Relaxed structures: InSb2O4Br

In InSb2O4Br, a fraction x of the Br atoms was replaced by Cl. Every composition used one cell of 16 atoms with 2 of these sites, and the atoms and the lattice relaxed.

InSb2O4Br (P4/mmm), relaxed in r2SCAN (VASP):
{"group": "P4/mmm", "cell": {"a": 3.736, "c": 9.057}, "sites": [["Br", "1b", 0, 0, 0.5], ["In", "1a", 0, 0, 0], ["O", "4i", 0, 0.5, 0.1481], ["Sb", "2h", 0.5, 0.5, 0.2656]]}

InSb2O4Br (P4/mmm), relaxed in PBEsol (VASP):
{"group": "P4/mmm", "cell": {"a": 3.733, "c": 8.876}, "sites": [["Br", "1b", 0, 0, 0.5], ["In", "1a", 0, 0, 0], ["O", "4i", 0, 0.5, 0.1508], ["Sb", "2h", 0.5, 0.5, 0.2717]]}

InSb2O4Br (P4/mmm), relaxed in revTPSS (VASP):
{"group": "P4/mmm", "cell": {"a": 3.75, "c": 8.912}, "sites": [["Br", "1b", 0, 0, 0.5], ["In", "1a", 0, 0, 0], ["O", "4i", 0, 0.5, 0.1511], ["Sb", "2h", 0.5, 0.5, 0.2713]]}

InSb2O4Br (P4/mmm), relaxed in optB88-vdW (SIESTA):
{"group": "P4/mmm", "cell": {"a": 3.82, "c": 9.099}, "sites": [["Br", "1b", 0, 0, 0.5], ["In", "1a", 0, 0, 0], ["O", "4i", 0, 0.5, 0.1485], ["Sb", "2h", 0.5, 0.5, 0.2704]]}

In2Sb4O8BrCl (I4/mmm), relaxed in PBEsol (VASP):
{"group": "I4/mmm", "cell": {"a": 5.268, "c": 17.461}, "sites": [["Br", "2b", 0, 0, 0.5], ["Cl", "2a", 0, 0, 0], ["In", "4e", 0, 0, 0.25], ["O", "16m", 0.2499, 0.2499, 0.1733], ["Sb", "8g", 0, 0.5, 0.1117]]}

In2Sb4O8BrCl (I4/mmm), relaxed in revTPSS (VASP):
{"group": "I4/mmm", "cell": {"a": 5.292, "c": 17.534}, "sites": [["Br", "2b", 0, 0, 0.5], ["Cl", "2a", 0, 0, 0], ["In", "4e", 0, 0, 0.25], ["O", "16m", 0.2499, 0.2499, 0.1731], ["Sb", "8g", 0, 0.5, 0.1119]]}

In2Sb4O8BrCl (I4/mmm), relaxed in optB88-vdW (SIESTA):
{"group": "I4/mmm", "cell": {"a": 5.389, "c": 17.914}, "sites": [["Br", "2b", 0, 0, 0.5], ["Cl", "2a", 0, 0, 0], ["In", "4e", 0, 0, 0.2499], ["O", "16m", 0.2499, 0.2499, 0.1745], ["Sb", "8g", 0, 0.5, 0.1124]]}

InSb2O4Cl (P4/mmm), relaxed in r2SCAN (VASP):
{"group": "P4/mmm", "cell": {"a": 3.72, "c": 8.74}, "sites": [["Cl", "1b", 0, 0, 0.5], ["In", "1a", 0, 0, 0], ["O", "4i", 0, 0.5, 0.1538], ["Sb", "2h", 0.5, 0.5, 0.276]]}

InSb2O4Cl (P4/mmm), relaxed in PBEsol (VASP):
{"group": "P4/mmm", "cell": {"a": 3.716, "c": 8.577}, "sites": [["Cl", "1b", 0, 0, 0.5], ["In", "1a", 0, 0, 0], ["O", "4i", 0, 0.5, 0.1563], ["Sb", "2h", 0.5, 0.5, 0.282]]}

InSb2O4Cl (P4/mmm), relaxed in revTPSS (VASP):
{"group": "P4/mmm", "cell": {"a": 3.732, "c": 8.616}, "sites": [["Cl", "1b", 0, 0, 0.5], ["In", "1a", 0, 0, 0], ["O", "4i", 0, 0.5, 0.1566], ["Sb", "2h", 0.5, 0.5, 0.2815]]}

InSb2O4Cl (P4/mmm), relaxed in optB88-vdW (SIESTA):
{"group": "P4/mmm", "cell": {"a": 3.8, "c": 8.794}, "sites": [["Cl", "1b", 0, 0, 0.5], ["In", "1a", 0, 0, 0], ["O", "4i", 0, 0.5, 0.1539], ["Sb", "2h", 0.5, 0.5, 0.2807]]}
